Relaxed structures from a DFT study of these cases:
- a 2-atom Ni cluster on Al(111)
- a single Ni adatom on Al(111)
- a 3-atom Ni cluster on Al(111)
- a 4-atom Ni cluster on Al(111)
- a 5-atom Ni cluster on Al(111)
- a 6-atom Ni cluster on Al(111)

They can include metastable forms and reference structures, such as a clean host or a free molecule. Learned potentials proposed many of the starting structures, and made any amorphous part.

A slab (Al64Ni), relaxed in r2SCAN+rVV10 with the first 32 atoms held:
65
Lattice="11.284 0 0 5.642 9.7722 0 0 0 25.4" pbc="T T F"
Al 1.41 0.814 2
Al 4.232 0.814 2
Al 7.052 0.814 2
Al 9.874 0.814 2
Al 2.821 3.257 2
Al 5.642 3.257 2
Al 8.463 3.257 2
Al 11.284 3.257 2
Al 4.232 5.7 2
Al 7.052 5.7 2
Al 9.874 5.7 2
Al 12.694 5.7 2
Al 5.642 8.143 2
Al 8.463 8.143 2
Al 11.284 8.143 2
Al 14.105 8.143 2
Al 2.821 1.629 4.303
Al 5.642 1.629 4.303
Al 8.463 1.629 4.303
Al 11.284 1.629 4.303
Al 4.232 4.072 4.303
Al 7.052 4.072 4.303
Al 9.874 4.072 4.303
Al 12.694 4.072 4.303
Al 5.642 6.515 4.303
Al 8.463 6.515 4.303
Al 11.284 6.515 4.303
Al 14.105 6.515 4.303
Al 7.052 8.958 4.303
Al 9.874 8.958 4.303
Al 12.694 8.958 4.303
Al 15.516 8.958 4.303
Al 2.83 0.018 6.573
Al 5.637 0.018 6.573
Al 8.469 0.015 6.612
Al 11.281 0.014 6.614
Al 9.874 2.408 6.614
Al 4.233 2.481 6.588
Al 7.049 2.461 6.59
Al 12.701 2.461 6.591
Al 5.635 4.922 6.628
Al 8.474 4.867 6.584
Al 11.274 4.867 6.584
Al 14.115 4.922 6.627
Al 7.088 7.313 6.551
Al 9.875 7.325 6.567
Al 12.662 7.313 6.551
Al 15.517 7.341 6.606
Al 13.838 8.15 8.815
Al 5.916 8.15 8.814
Al 1.474 0.856 8.896
Al 4.235 0.869 8.882
Al 6.995 0.856 8.892
Al 8.485 3.174 8.919
Al 11.265 3.175 8.922
Al 2.839 3.331 8.92
Al 5.631 3.331 8.917
Al 7.129 5.658 8.896
Al 9.876 5.655 8.893
Al 12.622 5.658 8.898
Al 8.551 8.15 8.877
Al 11.202 8.152 8.877
Al 9.876 0.593 9.14
Al 4.235 5.884 9.096
Ni 15.519 8.075 10.258

A slab (Al64Ni), relaxed in r2SCAN+rVV10 with the first 32 atoms held:
65
Lattice="11.284 0 0 5.642 9.7722 0 0 0 25.4" pbc="T T F"
Al 1.41 0.814 2
Al 4.232 0.814 2
Al 7.052 0.814 2
Al 9.874 0.814 2
Al 2.821 3.257 2
Al 5.642 3.257 2
Al 8.463 3.257 2
Al 11.284 3.257 2
Al 4.232 5.7 2
Al 7.052 5.7 2
Al 9.874 5.7 2
Al 12.694 5.7 2
Al 5.642 8.143 2
Al 8.463 8.143 2
Al 11.284 8.143 2
Al 14.105 8.143 2
Al 2.821 1.629 4.303
Al 5.642 1.629 4.303
Al 8.463 1.629 4.303
Al 11.284 1.629 4.303
Al 4.232 4.072 4.303
Al 7.052 4.072 4.303
Al 9.874 4.072 4.303
Al 12.694 4.072 4.303
Al 5.642 6.515 4.303
Al 8.463 6.515 4.303
Al 11.284 6.515 4.303
Al 14.105 6.515 4.303
Al 7.052 8.958 4.303
Al 9.874 8.958 4.303
Al 12.694 8.958 4.303
Al 15.516 8.958 4.303
Al 2.826 0.003 6.584
Al 5.642 0.002 6.592
Al 8.459 0.003 6.585
Al 11.284 0.003 6.582
Al 1.418 2.448 6.6
Al 4.234 2.442 6.591
Al 7.051 2.442 6.592
Al 9.868 2.448 6.601
Al 2.822 4.879 6.6
Al 5.642 4.882 6.585
Al 8.463 4.879 6.599
Al 11.284 4.887 6.602
Al 4.23 7.329 6.581
Al 7.054 7.329 6.581
Al 9.88 7.334 6.599
Al 12.688 7.333 6.601
Al 1.422 0.791 8.897
Al 4.234 0.814 8.909
Al 7.053 0.815 8.911
Al 9.867 0.791 8.898
Al 2.84 3.249 8.933
Al 11.288 3.151 8.912
Al 5.644 3.257 8.91
Al 8.45 3.251 8.935
Al 4.26 5.706 8.898
Al 7.026 5.707 8.898
Al 9.777 5.758 8.907
Al 12.792 5.755 8.911
Al 5.643 8.146 8.888
Al 8.446 8.167 8.897
Al 11.285 8.159 8.936
Al 14.124 8.165 8.898
Ni 11.281 4.894 10.351

A slab (Al64Ni), relaxed in RPBE with the first 32 atoms held:
65
Lattice="11.4993 0 0 5.7497 9.9587 0 0 0 25.8846" pbc="T T F"
Al 1.437 0.83 2.038
Al 4.313 0.83 2.038
Al 7.187 0.83 2.038
Al 10.062 0.83 2.038
Al 2.875 3.319 2.038
Al 5.75 3.319 2.038
Al 8.624 3.319 2.038
Al 11.499 3.319 2.038
Al 4.313 5.809 2.038
Al 7.187 5.809 2.038
Al 10.062 5.809 2.038
Al 12.936 5.809 2.038
Al 5.75 8.298 2.038
Al 8.625 8.298 2.038
Al 11.499 8.298 2.038
Al 14.374 8.298 2.038
Al 2.875 1.66 4.385
Al 5.75 1.66 4.385
Al 8.625 1.66 4.385
Al 11.499 1.66 4.385
Al 4.313 4.15 4.385
Al 7.187 4.15 4.385
Al 10.062 4.15 4.385
Al 12.936 4.15 4.385
Al 5.75 6.639 4.385
Al 8.625 6.639 4.385
Al 11.499 6.639 4.385
Al 14.374 6.639 4.385
Al 7.187 9.129 4.385
Al 10.062 9.129 4.385
Al 12.936 9.129 4.385
Al 15.812 9.129 4.385
Al 2.881 0.015 6.67
Al 5.743 0.015 6.671
Al 8.633 0.005 6.736
Al 11.491 0.005 6.736
Al 10.062 2.444 6.714
Al 4.312 2.529 6.687
Al 7.183 2.504 6.691
Al 12.94 2.504 6.691
Al 5.738 5.017 6.729
Al 8.636 4.954 6.685
Al 11.488 4.954 6.685
Al 14.386 5.017 6.729
Al 7.217 7.45 6.66
Al 10.062 7.464 6.666
Al 12.907 7.45 6.66
Al 15.811 7.479 6.741
Al 1.501 0.877 9.03
Al 4.311 0.885 9.005
Al 7.122 0.877 9.03
Al 7.263 5.755 9.033
Al 10.061 5.762 9.026
Al 12.86 5.756 9.034
Al 6.046 8.303 8.989
Al 8.718 8.307 9.009
Al 11.404 8.306 9.009
Al 14.076 8.303 8.989
Al 8.649 3.227 9.056
Al 11.474 3.227 9.056
Al 2.892 3.398 9.052
Al 5.731 3.398 9.052
Al 10.061 0.588 9.314
Al 4.312 6.012 9.273
Ni 15.81 8.233 10.45

A slab (Al64Ni2), relaxed in r2SCAN+rVV10 with the first 32 atoms held:
66
Lattice="11.284 0 0 5.642 9.7722 0 0 0 25.4" pbc="T T F"
Al 1.41 0.814 2
Al 4.232 0.814 2
Al 7.052 0.814 2
Al 9.874 0.814 2
Al 2.821 3.257 2
Al 5.642 3.257 2
Al 8.463 3.257 2
Al 11.284 3.257 2
Al 4.232 5.7 2
Al 7.052 5.7 2
Al 9.874 5.7 2
Al 12.694 5.7 2
Al 5.642 8.143 2
Al 8.463 8.143 2
Al 11.284 8.143 2
Al 14.105 8.143 2
Al 2.821 1.629 4.303
Al 5.642 1.629 4.303
Al 8.463 1.629 4.303
Al 11.284 1.629 4.303
Al 4.232 4.072 4.303
Al 7.052 4.072 4.303
Al 9.874 4.072 4.303
Al 12.694 4.072 4.303
Al 5.642 6.515 4.303
Al 8.463 6.515 4.303
Al 11.284 6.515 4.303
Al 14.105 6.515 4.303
Al 7.052 8.958 4.303
Al 9.874 8.958 4.303
Al 12.694 8.958 4.303
Al 15.516 8.958 4.303
Al 7.136 7.3 6.529
Al 15.452 7.307 6.544
Al 2.826 0.008 6.635
Al 5.645 0.019 6.585
Al 11.28 0.014 6.608
Al 9.891 2.406 6.62
Al 4.246 2.478 6.579
Al 7.072 2.451 6.598
Al 12.7 2.468 6.591
Al 5.635 4.923 6.63
Al 8.488 4.86 6.587
Al 11.272 4.885 6.587
Al 14.102 4.906 6.626
Al 12.652 7.322 6.587
Al 9.86 7.351 6.613
Al 8.485 0 6.66
Al 5.735 7.913 8.598
Al 7.052 0.839 8.919
Al 4.274 0.9 8.886
Al 1.523 0.999 8.918
Al 8.52 3.153 8.93
Al 5.657 3.309 8.909
Al 11.253 3.255 8.906
Al 2.852 3.363 8.914
Al 7.121 5.609 8.906
Al 9.821 5.719 8.915
Al 12.581 5.684 8.902
Al 13.839 8.134 8.905
Al 11.139 8.186 8.918
Al 4.154 5.778 9.129
Al 8.386 8.247 9.169
Al 10.015 0.513 9.329
Ni 15.588 7.929 10.314
Ni 6.388 9.176 10.32

A slab (Al64Ni2), relaxed in RPBE with the first 32 atoms held:
66
Lattice="11.4993 0 0 5.7497 9.9587 0 0 0 25.8846" pbc="T T F"
Al 1.437 0.83 2.038
Al 4.313 0.83 2.038
Al 7.187 0.83 2.038
Al 10.062 0.83 2.038
Al 2.875 3.319 2.038
Al 5.75 3.319 2.038
Al 8.624 3.319 2.038
Al 11.499 3.319 2.038
Al 4.313 5.809 2.038
Al 7.187 5.809 2.038
Al 10.062 5.809 2.038
Al 12.936 5.809 2.038
Al 5.75 8.298 2.038
Al 8.625 8.298 2.038
Al 11.499 8.298 2.038
Al 14.374 8.298 2.038
Al 2.875 1.66 4.385
Al 5.75 1.66 4.385
Al 8.625 1.66 4.385
Al 11.499 1.66 4.385
Al 4.313 4.15 4.385
Al 7.187 4.15 4.385
Al 10.062 4.15 4.385
Al 12.936 4.15 4.385
Al 5.75 6.639 4.385
Al 8.625 6.639 4.385
Al 11.499 6.639 4.385
Al 14.374 6.639 4.385
Al 7.187 9.129 4.385
Al 10.062 9.129 4.385
Al 12.936 9.129 4.385
Al 15.812 9.129 4.385
Al 7.276 7.444 6.646
Al 5.75 0.017 6.68
Al 11.489 0.007 6.742
Al 10.08 2.444 6.713
Al 4.323 2.527 6.672
Al 7.21 2.494 6.69
Al 12.94 2.509 6.691
Al 5.739 5.018 6.721
Al 8.65 4.952 6.682
Al 11.487 4.978 6.681
Al 14.375 5 6.724
Al 15.748 7.443 6.67
Al 10.048 7.497 6.707
Al 12.897 7.462 6.691
Al 2.869 0.004 6.75
Al 14.402 9.951 6.774
Al 5.856 8.036 8.769
Al 4.359 0.924 9.011
Al 7.184 0.863 9.048
Al 11.461 3.316 9.034
Al 2.91 3.44 9.043
Al 5.76 3.38 9.03
Al 7.265 5.7 9.028
Al 10.005 5.839 9.043
Al 12.814 5.787 9.032
Al 1.565 1.041 9.081
Al 8.688 3.202 9.054
Al 11.329 8.347 9.051
Al 14.066 8.294 9.071
Al 4.214 5.897 9.303
Al 8.545 8.421 9.352
Al 10.219 0.499 9.498
Ni 15.86 8.084 10.5
Ni 6.52 9.366 10.507

A slab (Al64Ni3), relaxed in r2SCAN+rVV10 with the first 32 atoms held:
67
Lattice="11.284 0 0 5.642 9.7722 0 0 0 25.4" pbc="T T F"
Al 1.41 0.814 2
Al 4.232 0.814 2
Al 7.052 0.814 2
Al 9.874 0.814 2
Al 2.821 3.257 2
Al 5.642 3.257 2
Al 8.463 3.257 2
Al 11.284 3.257 2
Al 4.232 5.7 2
Al 7.052 5.7 2
Al 9.874 5.7 2
Al 12.694 5.7 2
Al 5.642 8.143 2
Al 8.463 8.143 2
Al 11.284 8.143 2
Al 14.105 8.143 2
Al 2.821 1.629 4.303
Al 5.642 1.629 4.303
Al 8.463 1.629 4.303
Al 11.284 1.629 4.303
Al 4.232 4.072 4.303
Al 7.052 4.072 4.303
Al 9.874 4.072 4.303
Al 12.694 4.072 4.303
Al 5.642 6.515 4.303
Al 8.463 6.515 4.303
Al 11.284 6.515 4.303
Al 14.105 6.515 4.303
Al 7.052 8.958 4.303
Al 9.874 8.958 4.303
Al 12.694 8.958 4.303
Al 15.516 8.958 4.303
Al 8.519 4.841 6.537
Al 5.578 4.864 6.539
Al 7.069 7.4 6.541
Al 8.458 0.021 6.581
Al 11.278 0.047 6.582
Al 1.411 2.443 6.582
Al 4.198 2.414 6.584
Al 7.061 2.459 6.643
Al 9.86 2.462 6.619
Al 2.845 4.891 6.619
Al 11.331 4.87 6.584
Al 4.246 7.322 6.647
Al 9.865 7.328 6.643
Al 12.72 7.329 6.584
Al 8.456 9.752 6.619
Al 11.275 9.758 6.584
Al 7.058 5.697 8.54
Al 4.151 0.654 8.926
Al 1.396 0.842 8.905
Al 7.021 0.791 8.899
Al 9.775 0.971 8.923
Al 5.513 3.043 8.875
Al 2.808 3.232 8.905
Al 11.318 3.26 8.905
Al 10.129 5.695 8.872
Al 12.88 5.711 8.925
Al 11.324 8.129 8.903
Al 14.103 8.188 8.901
Al 5.522 8.371 8.878
Al 8.352 3.394 9.369
Al 4.412 5.733 9.366
Al 8.404 7.978 9.367
Ni 6.334 4.518 10.364
Ni 8.443 5.661 10.363
Ni 6.397 6.918 10.358

A slab (Al64Ni3), relaxed in r2SCAN+rVV10 with the first 32 atoms held:
67
Lattice="11.284 0 0 5.642 9.7722 0 0 0 25.4" pbc="T T F"
Al 1.41 0.814 2
Al 4.232 0.814 2
Al 7.052 0.814 2
Al 9.874 0.814 2
Al 2.821 3.257 2
Al 5.642 3.257 2
Al 8.463 3.257 2
Al 11.284 3.257 2
Al 4.232 5.7 2
Al 7.052 5.7 2
Al 9.874 5.7 2
Al 12.694 5.7 2
Al 5.642 8.143 2
Al 8.463 8.143 2
Al 11.284 8.143 2
Al 14.105 8.143 2
Al 2.821 1.629 4.303
Al 5.642 1.629 4.303
Al 8.463 1.629 4.303
Al 11.284 1.629 4.303
Al 4.232 4.072 4.303
Al 7.052 4.072 4.303
Al 9.874 4.072 4.303
Al 12.694 4.072 4.303
Al 5.642 6.515 4.303
Al 8.463 6.515 4.303
Al 11.284 6.515 4.303
Al 14.105 6.515 4.303
Al 7.052 8.958 4.303
Al 9.874 8.958 4.303
Al 12.694 8.958 4.303
Al 15.516 8.958 4.303
Al 4.402 2.423 6.5
Al 12.53 2.421 6.549
Al 16.862 9.746 6.503
Al 5.674 0.009 6.615
Al 2.789 0.091 6.632
Al 7.124 2.465 6.605
Al 9.844 2.497 6.566
Al 2.817 4.84 6.595
Al 8.456 4.95 6.621
Al 11.239 4.906 6.639
Al 4.227 7.277 6.618
Al 12.706 7.31 6.609
Al 7.048 7.361 6.583
Al 9.82 7.438 6.608
Al 14.118 9.766 6.577
Al 5.653 4.888 6.671
Ni 1.141 0.713 8.408
Al 2.882 2.874 8.485
Al 10.036 0.866 8.84
Al 5.66 8.23 8.843
Al 7.36 0.833 8.928
Al 7.069 5.939 8.945
Al 9.78 6.011 8.921
Al 14.186 8.109 8.882
Al 11.369 8.228 8.908
Al 6.176 3.359 9.03
Al 8.895 3.382 8.986
Al 12.534 5.717 8.968
Al 4.69 0.929 9.104
Al 8.434 8.692 9.109
Al 4.137 5.435 9.167
Al 11.781 2.784 9.696
Ni 2.666 1.358 10.181
Ni 13.626 4.153 10.265
Al 4.287 2.997 10.829

A slab (Al64Ni3), relaxed in RPBE with the first 32 atoms held:
67
Lattice="11.4993 0 0 5.7497 9.9587 0 0 0 25.8846" pbc="T T F"
Al 1.437 0.83 2.038
Al 4.313 0.83 2.038
Al 7.187 0.83 2.038
Al 10.062 0.83 2.038
Al 2.875 3.319 2.038
Al 5.75 3.319 2.038
Al 8.624 3.319 2.038
Al 11.499 3.319 2.038
Al 4.313 5.809 2.038
Al 7.187 5.809 2.038
Al 10.062 5.809 2.038
Al 12.936 5.809 2.038
Al 5.75 8.298 2.038
Al 8.625 8.298 2.038
Al 11.499 8.298 2.038
Al 14.374 8.298 2.038
Al 2.875 1.66 4.385
Al 5.75 1.66 4.385
Al 8.625 1.66 4.385
Al 11.499 1.66 4.385
Al 4.313 4.15 4.385
Al 7.187 4.15 4.385
Al 10.062 4.15 4.385
Al 12.936 4.15 4.385
Al 5.75 6.639 4.385
Al 8.625 6.639 4.385
Al 11.499 6.639 4.385
Al 14.374 6.639 4.385
Al 7.187 9.129 4.385
Al 10.062 9.129 4.385
Al 12.936 9.129 4.385
Al 15.812 9.129 4.385
Al 8.617 0.025 6.677
Al 11.491 0.042 6.694
Al 1.437 2.49 6.681
Al 4.279 2.462 6.694
Al 10.041 2.509 6.717
Al 8.68 4.927 6.674
Al 2.901 4.987 6.717
Al 5.676 4.958 6.675
Al 11.539 4.965 6.694
Al 7.204 7.543 6.675
Al 12.961 7.462 6.677
Al 8.617 9.931 6.717
Al 11.48 9.94 6.677
Al 7.187 2.513 6.763
Al 4.332 7.457 6.763
Al 10.041 7.457 6.763
Al 7.188 5.808 8.712
Al 7.15 0.803 9.027
Al 1.427 0.856 9.039
Al 2.856 3.297 9.04
Al 11.525 3.315 9.04
Al 11.539 8.281 9.027
Al 14.367 8.343 9.027
Al 4.216 0.641 9.059
Al 9.945 1.006 9.059
Al 5.6 3.071 9.055
Al 10.35 5.804 9.055
Al 13.147 5.821 9.059
Al 5.607 8.552 9.056
Al 8.501 3.462 9.576
Al 4.498 5.844 9.571
Al 8.56 8.12 9.571
Ni 6.436 4.593 10.565
Ni 8.615 5.768 10.566
Ni 6.508 7.067 10.564

A slab (Al64Ni4), relaxed in r2SCAN+rVV10 with the first 32 atoms held:
68
Lattice="11.284 0 0 5.642 9.7722 0 0 0 25.4" pbc="T T F"
Al 1.41 0.814 2
Al 4.232 0.814 2
Al 7.052 0.814 2
Al 9.874 0.814 2
Al 2.821 3.257 2
Al 5.642 3.257 2
Al 8.463 3.257 2
Al 11.284 3.257 2
Al 4.232 5.7 2
Al 7.052 5.7 2
Al 9.874 5.7 2
Al 12.694 5.7 2
Al 5.642 8.143 2
Al 8.463 8.143 2
Al 11.284 8.143 2
Al 14.105 8.143 2
Al 2.821 1.629 4.303
Al 5.642 1.629 4.303
Al 8.463 1.629 4.303
Al 11.284 1.629 4.303
Al 4.232 4.072 4.303
Al 7.052 4.072 4.303
Al 9.874 4.072 4.303
Al 12.694 4.072 4.303
Al 5.642 6.515 4.303
Al 8.463 6.515 4.303
Al 11.284 6.515 4.303
Al 14.105 6.515 4.303
Al 7.052 8.958 4.303
Al 9.874 8.958 4.303
Al 12.694 8.958 4.303
Al 15.516 8.958 4.303
Al 8.531 4.838 6.519
Al 7.033 7.377 6.515
Al 2.814 0.036 6.575
Al 11.268 0.011 6.615
Al 4.214 2.429 6.587
Al 7.055 2.448 6.65
Al 9.854 2.442 6.64
Al 12.675 2.449 6.583
Al 2.863 4.882 6.621
Al 5.62 4.876 6.584
Al 11.337 4.862 6.591
Al 9.871 7.337 6.599
Al 12.695 7.311 6.626
Al 11.274 9.749 6.618
Al 14.1 9.762 6.584
Al 4.249 7.311 6.684
Al 7.238 5.716 8.587
Al 10.074 5.685 8.831
Al 8.262 8.314 8.821
Al 7.01 0.742 8.901
Al 4.153 0.758 8.943
Al 1.319 0.925 8.905
Al 9.779 0.86 8.923
Al 5.508 3.069 8.909
Al 2.764 3.238 8.906
Al 12.854 5.673 8.928
Al 14.101 8.131 8.937
Al 11.218 3.271 8.972
Al 11.303 8.136 9.036
Al 5.537 8.297 9.041
Al 8.285 3.186 9.244
Al 4.432 5.716 9.219
Ni 6.278 4.649 10.323
Ni 7.002 7.044 10.387
Ni 9.532 7.322 10.373
Ni 8.57 5.154 10.475

A slab (Al64Ni4), relaxed in r2SCAN+rVV10 with the first 32 atoms held:
68
Lattice="11.284 0 0 5.642 9.7722 0 0 0 25.4" pbc="T T F"
Al 1.41 0.814 2
Al 4.232 0.814 2
Al 7.052 0.814 2
Al 9.874 0.814 2
Al 2.821 3.257 2
Al 5.642 3.257 2
Al 8.463 3.257 2
Al 11.284 3.257 2
Al 4.232 5.7 2
Al 7.052 5.7 2
Al 9.874 5.7 2
Al 12.694 5.7 2
Al 5.642 8.143 2
Al 8.463 8.143 2
Al 11.284 8.143 2
Al 14.105 8.143 2
Al 2.821 1.629 4.303
Al 5.642 1.629 4.303
Al 8.463 1.629 4.303
Al 11.284 1.629 4.303
Al 4.232 4.072 4.303
Al 7.052 4.072 4.303
Al 9.874 4.072 4.303
Al 12.694 4.072 4.303
Al 5.642 6.515 4.303
Al 8.463 6.515 4.303
Al 11.284 6.515 4.303
Al 14.105 6.515 4.303
Al 7.052 8.958 4.303
Al 9.874 8.958 4.303
Al 12.694 8.958 4.303
Al 15.516 8.958 4.303
Al 9.868 2.497 6.518
Al 5.687 9.741 6.519
Al 14.076 9.755 6.546
Al 1.418 2.448 6.59
Al 4.225 2.442 6.619
Al 7.068 2.439 6.648
Al 2.817 4.88 6.619
Al 5.641 4.885 6.58
Al 8.457 4.894 6.61
Al 11.289 4.93 6.575
Al 7.055 7.322 6.611
Al 9.874 7.33 6.576
Al 12.698 7.34 6.605
Al 15.52 7.344 6.646
Al 8.504 9.755 6.575
Al 11.297 9.771 6.607
Al 9.932 0.847 8.599
Al 1.524 0.698 8.819
Al 11.233 3.414 8.818
Al 4.267 0.785 8.916
Al 5.614 3.26 8.909
Al 4.219 5.673 8.908
Al 7.027 5.689 8.9
Al 12.683 5.742 8.916
Al 9.853 5.751 8.91
Al 8.493 8.104 8.911
Al 11.264 8.133 8.906
Al 7.008 0.829 8.998
Al 2.82 3.257 9.027
Al 8.396 3.321 9.033
Al 5.657 8.058 9.038
Al 14.089 8.089 8.988
Ni 8.738 0.142 10.372
Ni 11.192 0.184 10.416
Ni 9.978 2.268 10.413
Ni 12.42 2.29 10.392

A slab (Al64Ni4, net moment 1.6 μB), relaxed in r2SCAN+rVV10 with the first 32 atoms held:
68
Lattice="11.284 0 0 5.642 9.7722 0 0 0 25.4" pbc="T T F"
Al 1.41 0.814 2
Al 4.232 0.814 2
Al 7.052 0.814 2
Al 9.874 0.814 2
Al 2.821 3.257 2
Al 5.642 3.257 2
Al 8.463 3.257 2
Al 11.284 3.257 2
Al 4.232 5.7 2
Al 7.052 5.7 2
Al 9.874 5.7 2
Al 12.694 5.7 2
Al 5.642 8.143 2
Al 8.463 8.143 2
Al 11.284 8.143 2
Al 14.105 8.143 2
Al 2.821 1.629 4.303
Al 5.642 1.629 4.303
Al 8.463 1.629 4.303
Al 11.284 1.629 4.303
Al 4.232 4.072 4.303
Al 7.052 4.072 4.303
Al 9.874 4.072 4.303
Al 12.694 4.072 4.303
Al 5.642 6.515 4.303
Al 8.463 6.515 4.303
Al 11.284 6.515 4.303
Al 14.105 6.515 4.303
Al 7.052 8.958 4.303
Al 9.874 8.958 4.303
Al 12.694 8.958 4.303
Al 15.516 8.958 4.303
Al 9.886 2.523 6.527
Al 5.707 9.726 6.527
Al 14.033 9.742 6.527
Al 5.665 0.004 6.626
Al 4.252 2.443 6.583
Al 7.057 2.442 6.643
Al 12.693 2.444 6.644
Al 2.812 4.871 6.583
Al 5.634 4.903 6.581
Al 8.457 4.936 6.583
Al 11.277 4.867 6.625
Al 4.234 7.333 6.642
Al 7.042 7.348 6.623
Al 9.875 7.33 6.585
Al 12.657 7.298 6.584
Al 8.512 9.756 6.583
Al 9.874 0.816 8.503
Al 1.703 0.813 8.876
Al 4.435 0.824 8.938
Al 2.868 3.248 8.907
Al 5.633 3.302 8.904
Al 8.323 3.509 8.876
Al 12.602 5.521 8.938
Al 4.202 5.667 8.903
Al 9.857 5.736 8.906
Al 6.945 5.87 8.933
Al 13.959 7.892 8.876
Al 8.502 8.141 8.905
Al 11.263 8.112 8.908
Al 7.235 0.86 9.329
Al 11.235 3.077 9.328
Al 5.514 8.278 9.317
Ni 11.267 0.751 10.339
Ni 9.233 2.049 10.34
Ni 14.77 9.41 10.339
Ni 9.875 0.813 12.173

A slab (Al64Ni4), relaxed in r2SCAN+rVV10 with the first 32 atoms held:
68
Lattice="11.284 0 0 5.642 9.7722 0 0 0 25.4" pbc="T T F"
Al 1.41 0.814 2
Al 4.232 0.814 2
Al 7.052 0.814 2
Al 9.874 0.814 2
Al 2.821 3.257 2
Al 5.642 3.257 2
Al 8.463 3.257 2
Al 11.284 3.257 2
Al 4.232 5.7 2
Al 7.052 5.7 2
Al 9.874 5.7 2
Al 12.694 5.7 2
Al 5.642 8.143 2
Al 8.463 8.143 2
Al 11.284 8.143 2
Al 14.105 8.143 2
Al 2.821 1.629 4.303
Al 5.642 1.629 4.303
Al 8.463 1.629 4.303
Al 11.284 1.629 4.303
Al 4.232 4.072 4.303
Al 7.052 4.072 4.303
Al 9.874 4.072 4.303
Al 12.694 4.072 4.303
Al 5.642 6.515 4.303
Al 8.463 6.515 4.303
Al 11.284 6.515 4.303
Al 14.105 6.515 4.303
Al 7.052 8.958 4.303
Al 9.874 8.958 4.303
Al 12.694 8.958 4.303
Al 15.516 8.958 4.303
Al 4.323 7.372 6.383
Al 8.466 0.081 6.487
Al 13.986 4.8 6.505
Al 11.245 4.904 6.546
Al 1.409 2.385 6.589
Al 7.069 2.436 6.596
Al 9.919 2.48 6.586
Al 8.406 4.897 6.58
Al 9.901 7.331 6.573
Al 11.314 9.714 6.582
Al 8.465 9.77 6.592
Al 4.249 2.442 6.657
Al 5.598 4.907 6.707
Al 7.084 7.341 6.657
Al 5.629 9.751 6.732
Al 12.855 7.378 6.969
Ni 15.107 8.706 8.283
Al 3.649 6.1 8.479
Ni 12.356 5.539 8.589
Al 7.316 0.319 8.938
Al 4.36 0.685 8.88
Al 8.479 3.22 8.876
Al 11.338 3.379 8.88
Al 9.73 5.623 8.85
Al 8.524 8.126 8.898
Al 1.637 1.032 9.002
Al 5.8 2.935 8.988
Al 2.799 3.477 9.001
Al 11.155 7.928 9.05
Al 10.085 1.057 9.083
Al 6.649 5.858 9.197
Al 5.959 8.518 9.316
Ni 13.375 7.706 9.466
Ni 4.572 6.914 10.31
Al 4.686 4.599 10.636
Al 13.599 5.748 10.715

A slab (Al64Ni4), relaxed in RPBE with the first 32 atoms held:
68
Lattice="11.4993 0 0 5.7497 9.9587 0 0 0 25.8846" pbc="T T F"
Al 1.437 0.83 2.038
Al 4.313 0.83 2.038
Al 7.187 0.83 2.038
Al 10.062 0.83 2.038
Al 2.875 3.319 2.038
Al 5.75 3.319 2.038
Al 8.624 3.319 2.038
Al 11.499 3.319 2.038
Al 4.313 5.809 2.038
Al 7.187 5.809 2.038
Al 10.062 5.809 2.038
Al 12.936 5.809 2.038
Al 5.75 8.298 2.038
Al 8.625 8.298 2.038
Al 11.499 8.298 2.038
Al 14.374 8.298 2.038
Al 2.875 1.66 4.385
Al 5.75 1.66 4.385
Al 8.625 1.66 4.385
Al 11.499 1.66 4.385
Al 4.313 4.15 4.385
Al 7.187 4.15 4.385
Al 10.062 4.15 4.385
Al 12.936 4.15 4.385
Al 5.75 6.639 4.385
Al 8.625 6.639 4.385
Al 11.499 6.639 4.385
Al 14.374 6.639 4.385
Al 7.187 9.129 4.385
Al 10.062 9.129 4.385
Al 12.936 9.129 4.385
Al 15.812 9.129 4.385
Al 8.697 4.927 6.638
Al 7.171 7.52 6.631
Al 2.874 0.03 6.68
Al 11.482 0.008 6.715
Al 4.294 2.478 6.687
Al 10.039 2.489 6.737
Al 12.914 2.494 6.675
Al 2.917 4.979 6.715
Al 5.722 4.971 6.699
Al 11.551 4.959 6.699
Al 10.062 7.473 6.718
Al 12.942 7.452 6.723
Al 11.487 9.933 6.714
Al 14.37 9.953 6.683
Al 7.187 2.503 6.763
Al 4.337 7.448 6.793
Al 7.372 5.821 8.74
Al 7.142 0.76 9.027
Al 1.341 0.947 9.036
Al 2.805 3.297 9.03
Al 10.283 5.787 9
Al 8.405 8.486 8.988
Al 4.231 0.762 9.076
Al 9.959 0.889 9.056
Al 5.593 3.11 9.065
Al 11.427 3.325 9.102
Al 13.104 5.778 9.059
Al 14.366 8.285 9.067
Al 11.531 8.294 9.179
Al 5.62 8.468 9.2
Al 8.419 3.232 9.434
Al 4.502 5.83 9.375
Ni 6.357 4.739 10.504
Ni 9.738 7.473 10.549
Ni 7.125 7.2 10.566
Ni 8.72 5.248 10.661
